Relaxed crystal structures

SrCuAsF7 (P63mc), relaxed in r2SCAN:
{"group": "P6_3mc", "cell": {"a": 6.818, "c": 7.788}, "sites": [["Sr", "2b", "1/3", "2/3", 0], ["Cu", "2a", 0, 0, 0.1995], ["As", "2b", "1/3", "2/3", 0.3863], ["F", "2a", 0, 0, 0.4507], ["F", "6c", 0.1696, 0.8304, 0.2051], ["F", "6c", 0.4566, 0.5434, 0.5185]]}

SrCuAsF7 (P21/c), relaxed in r2SCAN:
{"group": "P2_1/c", "cell": {"a": 11.431, "b": 5.443, "c": 10.696, "beta": 99.1}, "sites": [["Sr", "4e", 0.1283, 0.2493, 0.0137], ["Cu", "4e", 0.1214, 0.7581, 0.2743], ["As", "4e", 0.3702, 0.1657, 0.2861], ["F", "4e", 0.0469, 0.5812, 0.1307], ["F", "4e", 0.0311, 0.5737, 0.3758], ["F", "4e", 0.2117, 0.9496, 0.1763], ["F", "4e", 0.2063, 0.9022, 0.4179], ["F", "4e", 0.3499, 0.2938, 0.1325], ["F", "4e", 0.4759, 0.3972, 0.3374], ["F", "4e", 0.2553, 0.3568, 0.3282]]}

SrCuAsF7 (P21/m), relaxed in r2SCAN:
{"group": "P2_1/m", "cell": {"a": 6.465, "b": 7.137, "c": 6.943, "beta": 103.77}, "sites": [["Sr", "2e", 0.4218, 0.25, 0.8437], ["Cu", "2a", 0, 0, 0], ["As", "2e", 0.7698, 0.25, 0.3978], ["F", "2e", 0.0496, 0.25, 0.9299], ["F", "2e", 0.5088, 0.25, 0.247], ["F", "2e", 0.687, 0.25, 0.6223], ["F", "4f", 0.2599, 0.0188, 0.5898], ["F", "4f", 0.2791, 0.5435, 0.9935]]}

SrCuAsF7 (P-1), relaxed in r2SCAN:
{"group": "P-1", "cell": {"a": 8.198, "b": 6.321, "c": 6.477, "alpha": 78.43, "beta": 106.17, "gamma": 71.19}, "sites": [["Cu", "1c", 0, 0.5, 0], ["Cu", "1f", 0.5, 0, 0.5], ["Sr", "2i", 0.2631, 0.9697, 1.008], ["As", "2i", 0.7492, 0.434, 0.4166], ["F", "2i", 0.9383, 0.245, -0.0498], ["F", "2i", 0.1476, 0.4159, -0.185], ["F", "2i", 0.5708, -0.0497, 0.2479], ["F", "2i", 0.3575, 0.7283, 0.4331], ["F", "2i", 0.8379, 0.183, 0.337], ["F", "2i", 0.5423, 0.5519, 0.1802], ["F", "2i", 0.737, 0.7936, 0.7188]]}

SrCuAsF7 (P-1), relaxed in r2SCAN:
{"group": "P-1", "cell": {"a": 8.235, "b": 6.201, "c": 6.475, "alpha": 78.35, "beta": 107.46, "gamma": 73.6}, "sites": [["Cu", "1c", 0, 0.5, 0], ["Cu", "1f", 0.5, 0, 0.5], ["Sr", "2i", 0.2604, 0.9669, 1.0007], ["As", "2i", 0.7399, 0.4551, 0.4259], ["F", "2i", 0.9354, 0.2441, 0.9227], ["F", "2i", 0.1484, 0.3906, 0.7281], ["F", "2i", 0.5594, 0.9843, 0.2409], ["F", "2i", 0.3877, 0.7734, 0.4389], ["F", "2i", 0.8399, 0.2073, 0.3498], ["F", "2i", 0.543, 0.5605, 0.1763], ["F", "2i", 0.7764, 0.7338, 0.7894]]}

SrCuAsF7 (P21/c), relaxed in r2SCAN:
{"group": "P2_1/c", "cell": {"a": 21.288, "b": 5.568, "c": 10.696, "beta": 83.27}, "sites": [["Sr", "4e", 0.0677, 0.7537, 0.9829], ["Sr", "4e", 0.2002, 0.2584, 0.9453], ["Cu", "4e", 0.0662, 0.2477, 0.7326], ["Cu", "4e", 0.2004, 0.766, 0.2065], ["As", "4e", 0.3337, 0.2101, 0.1468], ["As", "4e", 0.4365, 0.6938, 0.3609], ["F", "4e", 0.0209, 0.0732, 0.6213], ["F", "4e", 0.0204, 0.0811, 0.8682], ["F", "4e", 0.1117, 0.4054, 0.594], ["F", "4e", 0.112, 0.428, 0.8416], ["F", "4e", 0.1611, 0.6009, 0.0813], ["F", "4e", 0.1529, 0.567, 0.329], ["F", "4e", 0.2449, 0.9816, 0.0895], ["F", "4e", 0.2448, 0.9001, 0.3278], ["F", "4e", 0.3091, 0.3657, 0.0179], ["F", "4e", 0.39, 0.4343, 0.1633], ["F", "4e", 0.2769, 0.3684, 0.2502], ["F", "4e", 0.4965, 1.0591, 0.2173], ["F", "4e", 0.4725, 0.7622, 0.4922], ["F", "4e", 0.4047, 0.425, 0.4258]]}

SrCuAsF7 (P-1), relaxed in r2SCAN:
{"group": "P-1", "cell": {"a": 6.289, "b": 5.839, "c": 11.003, "alpha": 83.32, "beta": 89.38, "gamma": 91.1}, "sites": [["Sr", "2i", 0.2455, 0.761, -0.0184], ["Cu", "2i", 0.2484, 0.2234, 0.1415], ["As", "2i", 0.5931, 0.4429, 0.3409], ["F", "2i", 0.4664, 0.4613, 0.1213], ["F", "2i", 0.0462, 0.4554, 0.1191], ["F", "2i", 1.0386, 0.9994, 0.1202], ["F", "2i", 0.4528, 1.0017, 0.1199], ["F", "2i", 0.3529, 0.2852, 0.3474], ["F", "2i", 0.2642, -0.2294, 0.7203], ["F", "2i", 0.3431, 0.6641, 0.5093]]}

SrCuAsF7 (P21/m), relaxed in r2SCAN:
{"group": "P2_1/m", "cell": {"a": 6.384, "b": 6.408, "c": 8.063, "beta": 91.88}, "sites": [["Sr", "2e", 0.45, 0.25, 0.8461], ["Cu", "2a", 0, 0, 0], ["As", "2e", 0.8498, 0.25, 0.4264], ["F", "2e", 0.0432, 0.25, 0.8671], ["F", "2e", 0.663, 0.25, 0.6014], ["F", "2e", 0.9726, 0.25, 0.2116], ["F", "4f", 0.2925, 0.508, 0.0349], ["F", "4f", 0.3054, 0.544, 0.6548]]}

SrCuAsF7 (P21/c), relaxed in r2SCAN:
{"group": "P2_1/c", "cell": {"a": 22.089, "b": 5.591, "c": 10.633, "beta": 70.42}, "sites": [["Sr", "4e", 0.0686, 0.7529, 0.9516], ["Sr", "4e", 0.2045, 0.2573, 0.8493], ["Cu", "4e", 0.0678, 0.2483, 0.7008], ["Cu", "4e", 0.2029, 0.7606, 0.1118], ["As", "4e", 0.3354, 0.1753, -0.0097], ["As", "4e", 0.462, 0.7264, 0.1385], ["F", "4e", 0.0214, 0.0754, 0.6109], ["F", "4e", 0.0211, 0.0816, 0.8584], ["F", "4e", 0.1142, 0.4075, 0.5409], ["F", "4e", 0.1143, 0.427, 0.7893], ["F", "4e", 0.1624, 0.5925, 0.007], ["F", "4e", 0.1555, 0.568, 0.2596], ["F", "4e", 0.2481, 0.9642, -0.0317], ["F", "4e", 0.2488, 0.9028, 0.2095], ["F", "4e", 0.3243, 0.3032, 0.8482], ["F", "4e", 0.3916, 0.4023, -0.0095], ["F", "4e", 0.2728, 0.3547, 0.098], ["F", "4e", 0.4372, 1.0022, 0.0962], ["F", "4e", 0.394, 0.6885, 0.2765], ["F", "4e", 0.507, 0.8575, 0.2274]]}

SrCuAsF7 (P-1), relaxed in r2SCAN:
{"group": "P-1", "cell": {"a": 5.056, "b": 6.362, "c": 9.662, "alpha": 65.41, "beta": 81.32, "gamma": 89.7}, "sites": [["Cu", "1a", 0, 0, 0], ["Cu", "1e", 0.5, 0.5, 0], ["Sr", "2i", 0.4182, 0.8504, 0.2454], ["As", "2i", -0.0443, 0.3125, 0.3177], ["F", "2i", -0.0657, 0.9336, 0.2128], ["F", "2i", 0.5293, 0.2574, 0.1927], ["F", "2i", 0.3187, 0.1591, 0.9867], ["F", "2i", 0.7932, 0.3875, 0.8941], ["F", "2i", -0.2786, 0.5146, 0.3224], ["F", "2i", 0.1669, 0.4159, 0.4089], ["F", "2i", 0.7743, 0.1169, 0.5076]]}

SrCuAsF7 (P-1), relaxed in r2SCAN+rVV10:
{"group": "P-1", "cell": {"a": 8.182, "b": 6.148, "c": 6.424, "alpha": 78.56, "beta": 107.83, "gamma": 73.47}, "sites": [["Cu", "1c", 0, 0.5, 0], ["Cu", "1f", 0.5, 0, 0.5], ["Sr", "2i", 0.2601, 0.9648, -0.0028], ["As", "2i", 0.7414, 0.457, 0.4299], ["F", "2i", 0.9343, 0.2438, 0.9207], ["F", "2i", 0.1447, 0.391, 0.7268], ["F", "2i", 0.5608, 0.9829, 0.2414], ["F", "2i", 0.3889, 0.7685, 0.4388], ["F", "2i", 0.8445, 0.204, 0.3576], ["F", "2i", 0.5446, 0.5598, 0.1746], ["F", "2i", 0.7746, 0.7368, 0.786]]}

SrCuAsF7 (P21/c), relaxed in r2SCAN+rVV10:
{"group": "P2_1/c", "cell": {"a": 21.622, "b": 5.528, "c": 10.571, "beta": 69.88}, "sites": [["Sr", "4e", 0.07, 0.753, 0.9501], ["Sr", "4e", 0.2098, 0.2575, 0.8437], ["Cu", "4e", 0.0698, 0.2483, 0.6988], ["Cu", "4e", 0.2076, 0.7581, 0.1063], ["As", "4e", 0.3407, 0.1749, 0.9831], ["As", "4e", 0.4621, 0.7311, 0.1375], ["F", "4e", 0.0216, 0.0756, 0.6106], ["F", "4e", 0.0213, 0.0817, 0.858], ["F", "4e", 0.1179, 0.4079, 0.5372], ["F", "4e", 0.1178, 0.4283, 0.7856], ["F", "4e", 0.1651, 0.5906, 0.0033], ["F", "4e", 0.1582, 0.5675, 0.2564], ["F", "4e", 0.255, 0.9557, 0.9582], ["F", "4e", 0.256, 0.8993, 0.2018], ["F", "4e", 0.3319, 0.3001, 0.8367], ["F", "4e", 0.3939, 0.4169, 0.9899], ["F", "4e", 0.273, 0.3509, 0.0873], ["F", "4e", 0.4386, 0.0153, 0.0972], ["F", "4e", 0.3929, 0.7012, 0.2795], ["F", "4e", 0.5107, 0.8578, 0.2233]]}

SrCuAsF7 (Pc), relaxed in r2SCAN:
{"group": "Pc", "cell": {"a": 4.03, "b": 24.128, "c": 6.979, "beta": 124.78}, "sites": [["Sr", "2a", 0, 0.0594, 0], ["Sr", "2a", 0.4779, 0.2244, 0.9849], ["Cu", "2a", 0.0514, 0.0945, 0.5516], ["Cu", "2a", 0.4334, 0.191, 0.4372], ["As", "2a", 0.1351, 0.4336, 0.8633], ["As", "2a", 0.1559, 0.3459, 0.3624], ["F", "2a", 0.1084, 0.3016, 0.5447], ["F", "2a", 0.1252, 0.4441, 0.1075], ["F", "2a", 0.142, 0.1576, 0.1438], ["F", "2a", 0.1945, 0.2622, 0.2097], ["F", "2a", 0.2673, 0.0213, 0.767], ["F", "2a", 0.3454, 0.127, 0.8467], ["F", "2a", 0.5623, 0.0973, 0.5625], ["F", "2a", 0.6507, 0.334, 0.1184], ["F", "2a", 0.7072, 0.4732, 0.6824], ["F", "2a", 0.7309, 0.2222, 0.7312], ["F", "2a", 0.762, 0.0608, 0.2625], ["F", "2a", 0.8553, 0.3722, 0.796], ["F", "2a", 0.9203, 0.1864, 0.4248], ["F", "2a", 0.9769, 0.4024, 0.4438]]}

SrCuF4 (Pnma), relaxed in r2SCAN:
{"group": "Pnma", "cell": {"a": 13.785, "b": 3.99, "c": 5.753}, "sites": [["Sr", "4c", 0.1453, 0.25, 0.0063], ["Cu", "4c", 0.0844, 0.75, 0.5579], ["F", "4c", 0.2132, 0.75, 0.7742], ["F", "4c", 0.0273, 0.75, 0.8513], ["F", "4c", 0.0799, 0.25, 0.5674], ["F", "4c", 0.142, 0.75, 0.2682]]}

SrCuAsF7 (Pc), relaxed in r2SCAN+rVV10:
{"group": "Pc", "cell": {"a": 4.033, "b": 23.383, "c": 6.924, "beta": 124.95}, "sites": [["Sr", "2a", 0, 0.0605, 0], ["Sr", "2a", 0.4786, 0.2302, 0.9881], ["Cu", "2a", 0.0524, 0.0964, 0.5525], ["Cu", "2a", 0.4371, 0.1941, 0.4423], ["As", "2a", 0.156, 0.4355, 0.8957], ["As", "2a", 0.1791, 0.3507, 0.3945], ["F", "2a", 0.1224, 0.304, 0.5731], ["F", "2a", 0.1411, 0.4457, 0.1415], ["F", "2a", 0.1419, 0.161, 0.1445], ["F", "2a", 0.2003, 0.2684, 0.2228], ["F", "2a", 0.2703, 0.0217, 0.7695], ["F", "2a", 0.3481, 0.1302, 0.8496], ["F", "2a", 0.5625, 0.0992, 0.5627], ["F", "2a", 0.6693, 0.3406, 0.1478], ["F", "2a", 0.7169, 0.4745, 0.7121], ["F", "2a", 0.7367, 0.2268, 0.7379], ["F", "2a", 0.7624, 0.0607, 0.2631], ["F", "2a", 0.884, 0.3712, 0.8297], ["F", "2a", 0.9206, 0.1896, 0.4267], ["F", "2a", 1.0012, 0.4083, 0.4826]]}
